Relaxed point defects in ZnCd4O5 (I4/m)

Each is one defect in a periodic cell, named by the atoms that it adds and removes. Nearby atoms may have rearranged, and its site needn't be the most stable one. Unless it was free, the lattice is the bulk crystal's, which may come from another functional.

One Cd vacancy (Cd31O40Zn8, charge -2), relaxed in r2SCAN:
79
Lattice="-7.2986 7.2986 0 -7.2986 -7.2986 0 -7.2986 0 9.3019" pbc="T T T"
Zn -7.29 -7.209 0.008
O -10.922 -3.651 0.015
O -7.947 1.981 0
Cd -5.807 2.914 0
Zn -11.006 3.631 2.123
O -10.29 -5.737 2.322
Cd -7.933 -5.102 2.264
Zn -10.914 -3.651 2.312
O -8.826 -2.984 2.299
Cd -13.866 -2.157 2.32
Cd -6.566 -2.206 2.276
O -11.598 -1.575 2.32
O -4.293 -1.594 2.315
Cd -9.474 -0.721 2.319
O -14.597 -0.003 2.337
Cd -5.129 0.705 2.328
Cd -12.452 0.783 2.267
O -10.302 1.597 2.321
Cd -8.034 2.171 2.332
O -5.761 2.983 2.308
O -8.926 4.284 2.345
Cd -9.467 6.587 2.316
O -12.951 3.031 2.45
O -7.302 0.002 2.456
O -10.923 -3.64 4.401
Cd -10.232 -5.807 4.646
Cd -13.1 -4.365 4.616
Cd -8.776 -2.937 4.643
O -13.957 -2.051 4.639
Cd -11.667 -1.494 4.647
O -16.677 -0.652 4.647
Zn -7.298 -0.001 4.648
O -12.509 0.64 4.639
O -15.251 2.061 4.622
Cd -11.665 5.806 4.65
O -6.656 -2.059 4.661
O -9.392 -0.655 4.652
Zn -14.588 0 4.661
O -5.205 0.639 4.662
Cd -10.23 1.49 4.651
O -7.951 2.069 4.677
Cd -13.102 2.934 4.681
Cd -8.774 4.362 4.655
O -10.923 3.657 4.875
O -12.951 -4.265 6.846
O -14.601 0.004 6.862
O -7.301 -0.004 6.919
Cd -12.458 -6.516 7.029
O -16.133 -2.986 7.001
O -8.931 -3.017 6.952
Cd -13.867 -2.207 7.024
O -11.593 -1.592 6.984
Cd -16.775 -0.72 6.98
Cd -9.467 -0.712 6.982
Cd -12.425 0.706 6.971
O -17.605 1.598 6.976
O -10.293 1.572 6.975
Cd -15.336 2.173 6.968
Cd -7.934 2.194 7.035
O -13.059 2.984 6.991
Zn -10.915 3.644 6.974
Cd -13.868 5.144 6.98
O -11.593 5.706 6.977
Zn -11.013 -3.664 7.184
O -15.331 -5.265 9.299
Cd -15.985 -2.983 9.301
O -14.021 -1.826 9.3
Cd -18.951 -1.521 9.299
Cd -11.744 -1.541 9.301
O -9.297 -0.668 9.296
O -16.713 -0.627 9.3
Zn -14.663 0.042 9.298
O -19.87 0.517 9.295
O -12.47 0.663 9.3
Cd -17.659 1.479 9.3
Cd -10.232 1.452 9.3
O -18.159 3.676 9.3
Cd -16.047 4.372 9.301
O -13.948 5.144 9.298

One interstitial O atom (Cd32O41Zn8, charge -2), loosely relaxed in r2SCAN:
81
Lattice="-7.2986 7.2986 0 -7.2986 -7.2986 0 -7.2986 0 9.3019" pbc="T T T"
Cd -4.344 -1.491 0.012
O -9.4 -0.66 0.022
Zn -7.288 0.024 0.008
O -12.488 0.664 0.022
Cd -2.953 1.494 0.014
O -7.975 2.117 0.038
Zn -7.302 7.268 0.02
O -6.621 5.179 0.054
O -5.235 2.933 2.13
O -9.36 4.371 2.126
O -14.564 -0.004 2.185
O -7.329 0.002 2.193
O -10.135 -5.826 2.337
Cd -7.966 -5.141 2.292
Zn -10.813 -3.623 2.323
O -8.907 -3.036 2.335
Cd -13.764 -2.164 2.342
Cd -6.628 -2.159 2.291
O -11.557 -1.56 2.314
O -4.461 -1.47 2.338
Cd -9.474 -0.701 2.338
Cd -12.422 0.697 2.339
Cd -5.116 0.738 2.302
O -10.341 1.559 2.312
Cd -8.136 2.149 2.313
O -12.985 3.036 2.334
Zn -11.078 3.624 2.327
Cd -9.48 6.565 2.301
O -7.306 3.63 3.497
Cd -10.246 -5.827 4.636
Cd -13.099 -4.492 4.65
O -6.682 -2.046 4.639
O -9.479 -0.817 4.634
Zn -7.273 -0.141 4.619
Zn -14.623 0.137 4.626
O -12.411 0.814 4.638
O -15.209 2.042 4.639
Cd -11.647 5.822 4.636
Cd -8.791 -2.98 4.679
Cd -11.679 -1.468 4.67
O -16.687 -0.607 4.66
O -5.207 0.603 4.662
Cd -10.201 1.469 4.672
Cd -13.101 2.979 4.68
Cd -8.795 4.491 4.65
O -10.951 -3.686 4.798
O -13.878 -1.583 4.832
O -10.942 3.68 4.798
O -8.011 1.572 4.87
O -13.056 -4.323 6.931
O -16.124 -2.971 6.931
Cd -12.438 -6.595 6.989
Zn -10.966 -3.643 6.963
O -8.83 -2.998 6.977
Cd -13.868 -2.145 6.975
O -11.58 -1.557 7.004
Cd -16.756 -0.705 6.99
Cd -9.448 -0.69 6.955
Cd -12.439 0.698 6.96
O -17.583 1.538 6.956
O -10.316 1.563 7.009
Cd -8.021 2.145 6.987
Cd -15.327 2.179 7.015
O -13.071 2.998 6.978
Zn -10.922 3.64 6.965
Cd -13.867 5.119 7.021
O -11.606 5.75 6.955
O -7.264 -0.068 7.245
O -14.624 0.059 7.224
O -11.01 -3.677 9.054
O -10.883 3.682 9.056
O -15.249 -5.176 9.299
Cd -13.127 -4.377 9.257
Cd -16.064 -2.916 9.257
O -13.944 -2.115 9.298
Cd -18.956 -1.488 9.289
O -9.392 -0.633 9.267
O -12.51 0.635 9.273
Cd -17.542 1.489 9.285
Cd -13.093 2.925 9.296
Cd -16.099 4.378 9.293

One interstitial O atom (Cd32O41Zn8, charge -1, atomic moments summing to 0.9 μB), loosely relaxed in r2SCAN:
81
Lattice="-7.2986 7.2986 0 -7.2986 -7.2986 0 -7.2986 0 9.3019" pbc="T T T"
O -7.994 -5.168 0.024
Cd -5.862 -4.384 0.009
O -3.692 -3.647 0.018
O -6.661 -2.102 0.023
Cd -11.691 -1.512 -0.001
Cd -4.39 -1.452 0.014
O -2.177 -0.659 0.006
O -9.308 -0.628 0.016
O -12.447 0.669 0.014
O -8.022 2.098 0.01
Cd -8.799 4.389 0.041
O -6.66 5.174 0.003
Cd -3.028 1.568 0.115
O -4.726 2.777 1.685
O -14.571 0.007 2.043
Zn -11.033 3.669 2.208
Cd -8 -5.155 2.347
Cd -6.618 -2.161 2.328
Cd -13.866 -2.05 2.339
O -11.579 -1.526 2.336
Cd -9.483 -0.688 2.328
Cd -12.463 0.723 2.34
Cd -5.125 0.719 2.341
Cd -8.205 2.128 2.322
O -10.089 -5.984 2.404
O -8.872 -2.994 2.355
O -4.395 -1.572 2.356
O -7.323 0.002 2.389
O -10.377 1.576 2.358
O -12.999 3.023 2.36
O -9.126 4.286 2.359
Cd -9.452 6.511 2.353
Zn -10.801 -3.447 2.583
O -6.432 3.197 2.778
Zn -7.331 0.014 4.535
O -10.938 -3.635 4.606
Cd -8.726 4.335 4.616
Cd -11.656 5.827 4.648
Cd -10.248 -5.842 4.653
Cd -8.762 -2.926 4.722
O -6.683 -2.016 4.675
O -13.975 -1.874 4.691
Cd -11.702 -1.45 4.695
O -16.674 -0.67 4.705
O -9.4 -0.684 4.662
O -12.535 0.693 4.668
O -5.279 0.651 4.657
Cd -10.279 1.473 4.698
O -15.232 2.029 4.658
Cd -13.123 2.96 4.664
Cd -13.146 -4.393 4.795
O -8.038 1.95 4.78
Zn -14.641 0.032 4.857
O -10.956 3.657 4.897
O -16.044 -2.966 6.906
O -13.155 3.001 6.943
Zn -10.915 3.661 6.906
Cd -12.456 -6.58 6.992
O -12.976 -4.298 7.008
O -8.941 -2.978 7.008
Cd -13.883 -2.16 7.003
O -11.627 -1.627 6.981
Cd -16.795 -0.746 6.997
Cd -9.496 -0.699 7.008
O -14.634 0.034 7.007
Cd -12.452 0.736 7.002
O -10.333 1.487 7.038
O -17.615 1.629 6.951
Cd -15.368 2.199 6.996
Cd -8.087 2.151 7.036
Cd -13.893 5.168 6.986
O -11.647 5.836 6.955
Zn -10.955 -3.641 7.077
O -7.319 0.002 7.24
O -10.865 3.743 8.847
Cd -13.18 2.965 9.208
Cd -16.083 -2.923 9.281
Zn -14.621 0.022 9.283
Zn -7.372 0.005 9.297
O -12.657 0.595 9.273
Cd -17.564 1.467 9.282

One interstitial Cd atom (Cd33O40Zn8, charge +2), loosely relaxed in r2SCAN:
81
Lattice="-7.2986 7.2986 0 -7.2986 -7.2986 0 -7.2986 0 9.3019" pbc="T T T"
O -7.94 -5.198 0.031
Cd -8.8 -2.955 0.036
O -6.713 -2.032 0.012
Cd -11.663 -1.519 0.045
Cd -4.379 -1.487 0.023
O -2.221 -0.727 0.025
O -12.527 0.637 0.017
Cd -2.941 1.443 0.014
Cd -10.261 1.456 0.016
O -7.959 1.979 0.009
Cd -5.826 2.841 0.041
O -3.652 3.602 0.016
Cd -8.8 4.256 0.01
O -6.597 5.011 0.041
Cd -5.744 -4.09 0.219
Zn -7.334 -0.023 0.162
O -10.92 3.625 0.28
Cd -7.427 6.991 0.458
O -10.261 -5.783 2.311
Zn -10.957 -3.692 2.298
O -4.378 -1.616 2.335
O -7.336 -0.043 2.296
Cd -5.137 0.669 2.322
O -10.311 1.498 2.317
Cd -8.042 2.138 2.311
O -8.796 4.326 2.329
Cd -8.034 -5.132 2.396
O -8.972 -3.026 2.356
Cd -6.639 -2.18 2.418
O -11.653 -1.596 2.352
Cd -9.511 -0.75 2.36
Cd -12.441 0.701 2.395
O -13.14 2.942 2.417
O -5.625 2.928 2.361
Zn -10.903 3.612 2.365
Cd -9.581 6.529 2.436
Cd -13.844 -2.31 2.467
O -14.632 -0.071 2.659
O -10.921 3.588 4.444
O -7.958 1.98 4.546
Cd -10.177 -5.807 4.609
O -5.251 0.605 4.59
Cd -10.301 1.408 4.615
Cd -8.817 4.407 4.634
Cd -11.704 5.712 4.64
Cd -13.129 -4.445 4.69
O -10.97 -3.693 4.742
Cd -8.782 -2.94 4.681
O -6.669 -2.059 4.705
Cd -11.686 -1.522 4.686
O -16.793 -0.663 4.743
O -9.392 -0.689 4.695
Zn -14.601 -0.009 4.731
Zn -7.317 -0.034 4.668
O -12.516 0.602 4.703
O -15.259 2.109 4.711
Cd -13.11 2.906 4.711
O -13.96 -2.217 4.759
Cd -12.072 -6.763 6.717
Cd -8.333 2.28 6.665
O -14.599 -0.042 6.801
Zn -10.875 -3.649 6.863
O -7.293 0.044 6.859
O -16.34 -3.007 6.998
O -8.834 -2.986 7.026
Cd -13.885 -2.219 7.023
O -11.601 -1.758 7.028
Cd -16.707 -0.761 7.032
Cd -9.493 -0.747 7
Cd -12.468 0.661 7.01
O -10.372 1.509 7.003
O -17.573 1.72 7.023
Cd -15.279 2.148 7.012
O -12.966 2.987 6.991
Cd -13.904 5.112 7.017
O -11.625 5.666 7.014
O -13.158 -4.443 7.094
Zn -11.026 3.635 7.157
Zn -13.906 -5.958 8.116
O -16.698 -0.678 9.3
O -12.58 0.602 9.299

One interstitial Zn atom (Cd32O40Zn9, charge +2), loosely relaxed in r2SCAN:
81
Lattice="-7.2986 7.2986 0 -7.2986 -7.2986 0 -7.2986 0 9.3019" pbc="T T T"
Cd -5.804 -4.26 0.015
Cd -8.8 -2.908 0.004
O -6.681 -2.035 0.014
Cd -11.692 -1.496 0.027
Cd -4.355 -1.499 0.03
O -9.383 -0.656 0.007
Cd -10.272 1.44 0.014
Cd -2.939 1.449 0.006
O -7.937 1.994 0.011
Cd -5.821 2.878 0.018
O -3.654 3.625 0.014
O -10.975 3.624 0.311
Zn -7.759 6.198 0.973
O -8.584 4.517 2.193
O -10.265 -5.774 2.327
Cd -8.026 -5.163 2.332
Zn -10.904 -3.699 2.266
O -8.948 -3.03 2.329
Cd -6.646 -2.187 2.342
O -11.601 -1.571 2.339
O -4.401 -1.591 2.341
Cd -9.481 -0.716 2.337
Cd -12.449 0.697 2.345
Cd -5.165 0.676 2.314
O -10.305 1.54 2.323
Cd -8.059 2.184 2.301
O -13.14 2.942 2.329
O -5.583 2.917 2.341
Zn -11.098 3.591 2.338
O -7.331 -0.003 2.415
O -14.615 -0.056 2.512
Cd -13.658 -2.356 2.632
Cd -9.703 6.591 2.551
O -10.926 3.65 4.358
Cd -8.776 -2.947 4.633
Zn -7.306 -0.012 4.579
O -5.208 0.616 4.634
Cd -10.249 1.476 4.644
O -7.955 2.118 4.569
Cd -8.799 4.39 4.624
Cd -10.21 -5.805 4.661
Cd -13.104 -4.448 4.692
O -10.97 -3.648 4.701
O -6.67 -2.091 4.66
Cd -11.619 -1.453 4.704
O -9.363 -0.653 4.67
Zn -14.602 -0.007 4.722
O -12.538 0.627 4.681
O -15.251 2.048 4.672
Cd -13.12 2.908 4.66
Cd -11.724 5.757 4.706
O -13.957 -2.069 4.801
O -16.677 -0.643 4.754
Zn -10.953 -3.651 6.819
Cd -8.086 2.283 6.83
Cd -12.308 -6.592 6.887
O -7.288 0.056 6.859
O -13.064 -4.356 7.021
O -16.318 -2.998 6.964
O -8.851 -3.004 6.964
Cd -13.865 -2.177 7.031
O -11.559 -1.69 7.039
Cd -16.769 -0.725 7.018
Cd -9.464 -0.73 6.97
O -14.589 -0.004 7.016
Cd -12.414 0.705 6.989
O -10.284 1.554 6.973
O -17.589 1.701 7.019
Cd -15.285 2.15 6.958
O -12.93 3.006 6.96
Cd -13.896 5.113 6.957
O -11.63 5.739 7.008
Zn -10.973 3.64 7.148
Zn -14.383 -6.739 8.706
Cd -16.181 4.115 9.19
O -13.913 5.087 9.246
O -15.284 -5.137 9.269
O -9.369 -0.68 9.301
Zn -14.598 -0.013 9.264
O -12.52 0.62 9.292
O -19.838 0.656 9.294

O in place of one Cd atom (Cd31O41Zn8, charge +2), loosely relaxed in r2SCAN:
80
Lattice="-7.2986 7.2986 0 -7.2986 -7.2986 0 -7.2986 0 9.3019" pbc="T T T"
O -6.201 -4.765 0.002
O -6.737 -1.851 0
O -2.103 -0.615 0.003
O -12.462 0.538 0.001
O -7.945 2.001 0.002
Zn -7.276 7.133 0.011
O -14.608 0.052 2.006
Zn -11.033 3.64 2.103
O -10.262 -5.701 2.263
O -8.854 -3.028 2.259
Cd -6.575 -2.219 2.26
Cd -13.891 -2.146 2.333
O -11.603 -1.596 2.272
O -4.303 -1.617 2.33
Cd -9.5 -0.698 2.312
Cd -5.111 0.691 2.305
Cd -12.45 0.772 2.311
O -10.327 1.638 2.329
Cd -8.047 2.194 2.297
O -5.714 2.991 2.292
O -8.892 4.309 2.342
Cd -9.475 6.579 2.326
Cd -7.985 -5.122 2.411
Zn -10.932 -3.652 2.35
O -7.313 0.004 2.358
O -12.998 3.014 2.534
O -10.939 -3.641 4.433
Zn -7.296 -0.005 4.453
Cd -13.104 -4.358 4.569
Cd -8.787 -2.922 4.648
O -13.978 -2.023 4.621
Cd -11.674 -1.488 4.648
O -16.649 -0.623 4.644
O -9.365 -0.634 4.638
O -12.537 0.629 4.649
O -5.239 0.63 4.634
Cd -10.246 1.491 4.64
O -7.931 2.029 4.616
Cd -8.788 4.38 4.645
Cd -11.672 5.804 4.648
Cd -10.245 -5.81 4.654
O -6.687 -2.008 4.659
O -15.227 2.03 4.672
Cd -13.1 2.947 4.734
Zn -14.592 -0.004 4.831
O -10.931 3.66 4.918
O -13.002 -4.295 6.767
O -14.612 0.001 6.931
Cd -7.976 2.165 6.882
Cd -12.445 -6.528 6.984
O -16.115 -3.026 7.012
O -8.882 -2.982 6.957
Cd -13.865 -2.22 7.028
O -11.602 -1.629 6.97
Cd -16.79 -0.7 6.974
Cd -9.472 -0.725 6.97
Cd -12.414 0.688 6.978
O -17.62 1.642 6.967
O -10.246 1.552 7.007
Cd -15.343 2.195 6.995
O -13.035 2.981 6.998
Zn -10.913 3.637 6.999
Cd -13.885 5.149 6.95
O -11.617 5.768 6.998
Zn -11.018 -3.659 7.16
O -7.306 0.047 7.312
O -10.897 3.638 9.181
O -14.774 -5.059 9.287
Cd -16.054 -2.839 9.291
Cd -18.949 -1.521 9.288
Cd -11.739 -1.529 9.298
O -16.725 -0.611 9.297
Zn -14.632 0.051 9.291
O -12.536 0.659 9.293
Cd -10.311 1.429 9.293
Cd -17.607 1.509 9.294
Cd -13.124 2.916 9.299
O -18.172 3.69 9.297
Cd -16.057 4.381 9.297
O -13.922 5.132 9.293

O in place of one Cd atom (Cd31O41Zn8, charge -2), loosely relaxed in r2SCAN:
80
Lattice="-7.2986 7.2986 0 -7.2986 -7.2986 0 -7.2986 0 9.3019" pbc="T T T"
Cd -8.694 -2.847 0.013
O -6.669 -1.748 0.014
O -10.875 -3.657 0.074
Zn -14.439 -0.124 0.16
O -7.328 -4.611 0.355
Zn -10.969 3.656 2.115
Cd -6.542 -2.236 2.248
O -14.586 -0.008 2.23
O -10.225 -5.73 2.293
Zn -10.887 -3.634 2.302
O -8.844 -2.924 2.343
O -4.278 -1.552 2.329
O -11.618 -1.541 2.311
Cd -9.469 -0.686 2.325
Cd -5.106 0.706 2.316
Cd -12.447 0.835 2.259
O -10.266 1.58 2.311
Cd -8.017 2.173 2.301
O -5.741 2.996 2.283
O -8.917 4.299 2.323
Cd -9.457 6.595 2.312
Cd -7.949 -5.086 2.416
Cd -13.849 -2.165 2.363
O -7.278 0.004 2.509
O -12.835 3.058 2.529
O -10.912 -3.641 4.377
Cd -13.071 -4.36 4.586
O -6.63 -2.12 4.622
Cd -11.661 -1.484 4.644
O -16.635 -0.635 4.648
Zn -7.272 -0.024 4.595
O -12.537 0.648 4.642
O -5.133 0.656 4.638
Cd -10.24 1.505 4.624
O -7.951 2.144 4.594
Cd -8.762 4.394 4.638
Cd -11.655 5.805 4.641
Cd -10.232 -5.802 4.657
Cd -8.784 -2.894 4.656
O -13.951 -2.024 4.66
O -9.44 -0.633 4.65
O -15.236 2.035 4.664
Cd -13.071 2.947 4.717
Zn -14.573 -0.004 4.762
O -10.88 3.671 4.899
O -7.275 -0.034 6.649
O -12.947 -4.269 6.806
Cd -7.933 2.201 6.848
O -8.919 -3.008 6.944
O -14.59 0.013 6.909
Cd -13.851 5.152 6.943
Cd -12.481 -6.504 7.036
O -16.111 -2.981 7.021
O -11.589 -1.595 6.963
Cd -16.775 -0.701 6.971
Cd -9.439 -0.694 6.981
Cd -12.406 0.702 6.973
O -17.604 1.603 6.974
O -10.293 1.59 6.966
Cd -15.335 2.19 6.979
O -13.044 2.999 7.016
Zn -10.876 3.65 6.962
O -11.57 5.687 6.983
Cd -13.848 -2.225 7.071
Zn -11.018 -3.658 7.186
O -15.302 -5.736 8.948
Zn -14.618 0.093 9.25
Cd -18.899 -1.529 9.301
Cd -11.713 -1.521 9.299
O -9.45 -0.739 9.277
O -16.674 -0.598 9.292
O -19.779 0.49 9.279
O -12.479 0.716 9.299
Cd -10.252 1.442 9.293
Cd -17.652 1.486 9.294
O -15.235 2.02 9.296
Cd -13.089 2.944 9.297
O -18.167 3.663 9.292
Cd -16.055 4.358 9.286
O -13.959 5.198 9.279

O in place of one Cd atom (Cd31O41Zn8, charge -4), loosely relaxed in r2SCAN:
80
Lattice="-7.2986 7.2986 0 -7.2986 -7.2986 0 -7.2986 0 9.3019" pbc="T T T"
Cd -4.499 -1.607 0.015
O -9.384 -0.617 0.027
Cd -3.002 1.401 0.014
Cd -10.343 1.468 0.002
Cd -5.779 2.988 0.001
O -10.834 3.613 0.009
Cd -8.744 4.355 0.056
O -10.88 -3.637 0.246
O -6.66 -1.528 0.184
O -8.188 -5.897 0.265
Zn -10.813 -3.697 2.248
Zn -11.009 3.637 2.215
Cd -7.904 -5.142 2.25
O -8.756 -2.986 2.274
Cd -6.555 -2.2 2.292
O -11.607 -1.441 2.322
Cd -9.437 -0.729 2.33
Cd -5.172 0.662 2.294
Cd -12.453 0.776 2.262
O -10.286 1.618 2.337
O -5.861 2.996 2.275
Cd -9.429 6.626 2.264
O -10.353 -5.809 2.385
Cd -13.836 -2.146 2.372
O -4.281 -1.63 2.37
Cd -8.05 2.168 2.358
O -12.975 2.991 2.429
O -8.865 4.304 2.375
O -14.548 -0.065 2.642
O -7.33 0.049 2.639
O -10.857 -3.6 4.213
Cd -13.086 -4.374 4.515
Cd -8.767 -2.932 4.614
O -16.697 -0.649 4.631
Cd -10.226 1.465 4.649
O -15.262 2.096 4.635
Cd -10.265 -5.78 4.677
O -13.93 -2.098 4.743
O -6.65 -2.109 4.664
Cd -11.662 -1.52 4.655
O -9.383 -0.668 4.697
Zn -14.589 -0.047 4.702
Zn -7.286 0.02 4.697
O -5.223 0.621 4.652
O -12.471 0.657 4.685
Cd -13.123 2.907 4.653
O -10.966 3.638 4.689
Cd -8.767 4.378 4.675
Cd -11.65 5.833 4.65
O -7.971 2.109 4.758
O -12.44 -4.276 6.528
Zn -10.995 3.651 6.81
O -16.453 -2.94 6.919
O -14.566 -0.021 6.905
O -7.299 -0.018 6.92
Cd -15.285 2.163 6.939
Cd -13.878 5.136 6.948
Cd -12.444 -6.405 7.029
O -8.891 -3.023 6.953
O -11.583 -1.528 6.953
Cd -16.776 -0.736 6.966
Cd -9.472 -0.698 7.033
Cd -12.405 0.671 6.995
O -17.446 1.448 6.985
O -10.298 1.59 6.967
O -12.986 3.017 7.001
O -11.69 5.755 6.969
Cd -13.759 -2.381 7.087
Cd -8.038 2.194 7.104
Zn -10.829 -3.608 7.223
O -14.229 -3.944 8.45
Zn -21.685 -0.043 9.18
Zn -14.658 0.172 9.15
Cd -15.905 -2.916 9.265
Cd -18.867 -1.53 9.281
O -9.674 -0.893 9.283
O -19.751 0.495 9.276
O -12.475 0.812 9.295
O -15.234 2.066 9.283
O -13.972 5.263 9.297

O in place of one Cd atom (Cd31O41Zn8, charge -1, atomic moments summing to 0.9 μB), loosely relaxed in r2SCAN:
80
Lattice="-7.2986 7.2986 0 -7.2986 -7.2986 0 -7.2986 0 9.3019" pbc="T T T"
Cd -8.733 -2.806 -0.001
O -6.696 -1.771 0.014
Cd -4.421 -1.521 0.003
O -5.189 0.689 0.001
O -10.865 -3.674 0.082
Zn -14.454 -0.169 0.152
O -7.307 -4.636 0.327
Zn -10.989 3.649 2.138
O -14.587 0.028 2.208
O -10.203 -5.737 2.274
Zn -10.898 -3.648 2.299
O -8.817 -2.981 2.318
Cd -6.544 -2.213 2.262
O -11.601 -1.553 2.306
O -4.277 -1.569 2.324
Cd -9.462 -0.692 2.322
Cd -5.108 0.705 2.323
Cd -12.431 0.817 2.263
O -10.282 1.609 2.309
Cd -8.016 2.17 2.289
O -5.732 2.989 2.282
O -8.898 4.309 2.315
Cd -9.459 6.59 2.316
Cd -13.852 -2.168 2.362
Cd -7.93 -5.081 2.466
O -7.285 -0.004 2.536
O -12.897 3.047 2.516
O -10.907 -3.641 4.38
Cd -13.068 -4.36 4.586
O -6.636 -2.108 4.644
Cd -11.657 -1.486 4.645
O -9.434 -0.64 4.643
Zn -7.269 -0.027 4.604
O -12.533 0.646 4.649
O -5.137 0.655 4.641
Cd -10.241 1.498 4.62
O -7.952 2.145 4.569
Cd -8.762 4.398 4.627
Cd -11.657 5.809 4.644
Cd -10.231 -5.802 4.654
Cd -8.783 -2.898 4.659
O -13.947 -2.014 4.656
O -16.629 -0.632 4.65
O -15.234 2.028 4.692
Cd -13.072 2.949 4.724
Zn -14.562 -0.001 4.773
O -10.885 3.668 4.872
O -7.289 0.001 6.679
O -12.973 -4.276 6.82
Cd -7.951 2.199 6.788
O -14.591 0.014 6.941
Zn -10.879 3.65 6.948
Cd -13.852 5.146 6.949
Cd -12.465 -6.507 7.029
O -16.116 -2.999 7.024
O -8.907 -2.994 6.954
O -11.589 -1.595 6.978
Cd -16.785 -0.693 6.965
Cd -9.452 -0.703 6.977
Cd -12.395 0.707 6.97
O -17.603 1.618 6.975
O -10.268 1.589 6.981
Cd -15.332 2.204 6.988
O -13.022 2.991 7.021
O -11.57 5.684 6.985
Cd -13.85 -2.224 7.057
Zn -11.028 -3.659 7.187
O -15.242 -5.677 8.952
Zn -14.625 0.088 9.201
Cd -18.912 -1.53 9.297
O -9.36 -0.672 9.279
O -16.685 -0.579 9.297
O -19.812 0.491 9.275
Cd -10.278 1.429 9.29
Cd -17.667 1.494 9.294
O -15.239 2.025 9.296
Cd -13.096 2.935 9.298
O -18.172 3.684 9.298
Cd -16.056 4.364 9.292
O -13.949 5.171 9.28

O in place of one Cd atom (Cd31O41Zn8, charge -3, atomic moments summing to 0.9 μB), loosely relaxed in r2SCAN:
80
Lattice="-7.2986 7.2986 0 -7.2986 -7.2986 0 -7.2986 0 9.3019" pbc="T T T"
O -6.668 -1.642 0.009
Cd -4.448 -1.547 0.007
O -9.379 -0.624 0.004
Cd -3.005 1.415 0.008
Cd -10.341 1.471 0
O -10.852 3.638 0.01
Cd -8.738 4.353 0.026
O -10.879 -3.65 0.244
O -8.162 -5.842 0.285
Cd -6.546 -2.221 2.229
Zn -11.004 3.642 2.168
Cd -7.901 -5.125 2.317
Zn -10.844 -3.674 2.28
O -8.758 -2.973 2.28
O -4.298 -1.602 2.34
O -11.604 -1.482 2.33
Cd -9.459 -0.717 2.323
Cd -5.144 0.688 2.314
Cd -12.457 0.778 2.258
O -10.28 1.599 2.32
Cd -8.042 2.173 2.337
O -5.841 2.988 2.277
O -8.895 4.3 2.347
Cd -9.43 6.621 2.28
O -10.33 -5.792 2.368
Cd -13.845 -2.151 2.359
O -7.303 0.015 2.518
O -12.946 3.008 2.451
O -14.555 -0.055 2.658
O -10.874 -3.615 4.275
Cd -13.083 -4.356 4.538
Cd -8.756 -2.922 4.625
O -16.719 -0.654 4.642
Zn -7.279 0 4.616
Cd -10.229 1.471 4.636
O -15.256 2.119 4.647
Cd -8.761 4.388 4.639
Cd -11.657 5.833 4.641
Cd -10.239 -5.793 4.661
O -13.932 -2.104 4.725
O -6.64 -2.061 4.658
Cd -11.666 -1.507 4.663
O -9.35 -0.651 4.683
Zn -14.569 -0.044 4.71
O -5.236 0.641 4.687
O -12.452 0.664 4.681
O -7.953 2.068 4.721
Cd -13.104 2.926 4.673
O -10.929 3.649 4.74
O -12.642 -4.195 6.649
Zn -10.917 3.659 6.821
O -16.256 -2.939 6.938
O -14.587 -0.006 6.862
Cd -15.305 2.178 6.945
Cd -13.849 5.13 6.943
Cd -12.458 -6.384 7.039
O -8.924 -3.017 6.955
O -11.596 -1.519 6.964
Cd -16.788 -0.715 6.961
Cd -9.473 -0.7 7.003
O -7.286 -0.013 7.005
Cd -12.41 0.692 6.983
O -17.523 1.513 6.975
O -10.281 1.642 6.988
Cd -8.007 2.196 7.016
O -13.013 3 7.005
O -11.611 5.651 6.98
Cd -13.844 -2.348 7.109
Zn -10.894 -3.607 7.208
O -14.291 -4.228 8.72
Zn -14.648 0.139 9.179
Zn -14.423 7.241 9.15
Cd -15.968 -2.914 9.28
Cd -18.886 -1.539 9.289
O -9.586 -0.837 9.282
O -19.758 0.489 9.274
O -12.49 0.765 9.295
O -15.241 2.044 9.279
Cd -13.086 2.97 9.296
O -13.964 5.244 9.3

O in place of one Zn atom (Cd32O41Zn7, charge +2), loosely relaxed in r2SCAN:
80
Lattice="-7.2986 7.2986 0 -7.2986 -7.2986 0 -7.2986 0 9.3019" pbc="T T T"
Cd -10.145 1.503 -0.001
Zn -7.303 -0.002 0.126
O -10.293 -5.681 2.298
Cd -8 -5.145 2.29
Zn -10.951 -3.649 2.263
O -8.894 -2.97 2.325
Cd -13.898 -2.152 2.283
Cd -6.597 -2.214 2.33
O -11.604 -1.617 2.302
O -4.333 -1.589 2.32
Cd -9.513 -0.705 2.331
O -7.298 -0.002 2.299
Cd -12.45 0.699 2.286
Cd -5.082 0.699 2.325
O -10.267 1.579 2.325
Cd -7.998 2.213 2.325
O -12.986 2.993 2.297
O -5.702 2.965 2.318
Zn -10.947 3.648 2.33
O -8.911 4.302 2.298
Cd -9.45 6.598 2.276
O -14.596 0.001 2.648
Zn -7.296 -0.001 4.419
Cd -10.204 -5.794 4.613
Cd -13.123 -4.38 4.634
Cd -8.777 -2.92 4.641
O -13.958 -2.178 4.635
Cd -11.694 -1.507 4.615
O -16.766 -0.642 4.624
Zn -14.608 -0.002 4.645
O -12.422 0.643 4.629
Cd -10.218 1.466 4.638
O -15.238 2.179 4.635
Cd -13.095 2.903 4.618
O -10.952 3.652 4.638
Cd -8.801 4.393 4.611
Cd -11.678 5.831 4.64
O -10.95 -3.653 4.725
O -6.652 -1.997 4.69
O -9.285 -0.646 4.698
O -5.311 0.642 4.691
O -7.947 1.995 4.682
O -14.598 0.004 6.677
Zn -10.948 -3.648 6.945
O -16.289 -2.96 6.936
Cd -13.913 -2.176 6.941
O -11.639 -1.659 6.943
Cd -16.777 -0.678 6.943
Cd -12.414 0.677 6.943
O -17.555 1.659 6.941
Cd -15.278 2.183 6.944
O -12.903 2.963 6.94
Cd -12.336 -6.545 6.967
O -13.101 -4.363 6.99
O -8.798 -2.934 6.987
Cd -9.55 -0.747 6.977
O -10.233 1.513 6.986
Cd -8.049 2.267 6.957
Zn -10.948 3.651 6.959
Cd -13.849 5.044 6.971
O -11.66 5.793 6.992
O -7.286 0.016 7.584
O -7.272 0.064 8.903
O -15.319 -4.931 9.29
Cd -13.114 -4.414 9.294
O -10.943 -3.656 9.253
Cd -16.103 -2.848 9.293
O -13.976 -2.035 9.257
Cd -19.033 -1.472 9.292
Cd -11.756 -1.515 9.299
O -9.664 -0.732 9.28
O -16.594 -0.642 9.265
O -12.611 0.627 9.26
O -19.531 0.737 9.288
Cd -10.171 1.463 9.291
O -15.237 2.018 9.259
Cd -13.089 2.842 9.291
O -10.937 3.649 9.274
Cd -16.075 4.426 9.29
O -13.872 4.923 9.289
